Relaxed point defects in NbO2 (I41/a)

Each is one defect in a periodic cell, named by the atoms that it adds and removes. Nearby atoms may have rearranged, and its site needn't be the most stable one. Unless it was free, the lattice is the bulk crystal's, which may come from another functional.

One interstitial Li atom (LiNb32O64), relaxed in r2SCAN with the lattice free:
97
Lattice="6.9054 -6.9057 2.9842 6.8714 6.8716 2.9836 6.8379 20.6484 14.9177" pbc="T T T"
O 1.709 0.181 1.513
Nb 5.022 5.175 2.81
O 6.731 -5.14 2.921
O 3.613 1.689 3.044
O 6.697 1.703 3.035
O 7.026 5.131 3.08
Nb 5.041 -1.74 3.157
Nb 8.607 -1.627 4.295
Nb 5.162 1.861 4.324
Nb 8.594 4.981 4.33
O 8.622 -3.639 4.546
O 8.604 0.288 4.488
O 8.617 3.06 4.47
O 5.15 3.774 4.482
O 5.164 6.567 4.489
Nb 8.451 8.578 5.806
O 6.558 1.699 5.932
O 10.519 1.692 5.91
O 7.235 5.152 5.949
O 9.994 5.16 5.946
O 9.998 -1.736 5.985
O 3.776 8.61 5.985
O 6.52 8.601 5.998
Nb 8.478 1.678 6.12
Nb 5.304 5.167 6.124
Nb 12.061 1.569 7.28
O 8.615 3.255 7.364
O 8.551 7.189 7.444
O 8.59 0.158 7.471
O 12.054 3.589 7.519
O 12.061 6.67 7.496
O 8.6 9.933 7.497
O 5.142 10.692 7.491
Nb 8.614 5.251 7.63
Nb 5.149 8.749 7.608
Nb 8.589 11.874 7.601
Nb 12.191 5.139 8.792
O 10.159 12.022 8.839
O 14.127 5.126 8.984
O 10.165 5.155 9.004
O 10.673 8.535 8.988
O 6.652 8.708 9.041
O 7.09 11.909 9.042
Nb 8.772 8.5 9.094
Nb 4.959 12.114 9.094
Li 6.869 10.313 10.127
Nb 8.702 12.23 10.292
O 12.113 6.522 10.438
O 8.671 10.099 10.425
O 12.065 10.465 10.359
O 12.07 13.574 10.441
O 8.583 14.111 10.426
Nb 12.096 8.464 10.623
Nb 15.625 8.609 11.756
Nb 11.919 11.993 11.751
O 10.447 15.476 11.831
O 10.519 8.567 11.92
O 6.494 15.503 11.929
O 13.618 8.624 12.02
O 9.988 12.022 11.959
O 13.93 11.979 11.978
Nb 8.422 15.493 12.096
Nb 12.042 8.721 13.266
Nb 15.474 11.878 13.259
O 8.521 13.908 13.34
Nb 11.902 15.27 13.274
O 12.007 10.646 13.448
O 12.022 13.383 13.415
O 8.535 17.021 13.405
O 11.939 17.388 13.419
O 15.501 9.961 13.459
O 15.452 13.889 13.517
O 12.023 20.479 13.504
Nb 8.505 19.053 13.601
Nb 15.351 15.441 14.782
O 13.391 15.556 14.814
O 14.08 18.809 14.804
Nb 12.118 18.931 14.778
O 14.081 11.995 14.894
O 10.605 15.45 14.943
O 10.069 18.93 14.901
O 10.602 22.364 14.904
O 16.84 12.031 14.97
Nb 12.16 12.008 15.078
O 12.057 13.583 16.336
O 15.426 14.08 16.401
O 15.477 16.829 16.372
O 11.983 17.543 16.373
O 12.014 20.299 16.389
O 11.979 24.253 16.381
Nb 12.019 15.612 16.556
Nb 15.449 18.76 16.558
Nb 11.987 22.229 16.576
Nb 15.547 22.318 17.721
O 13.896 18.876 17.837
O 16.983 18.905 17.847
Nb 15.594 15.47 18.074
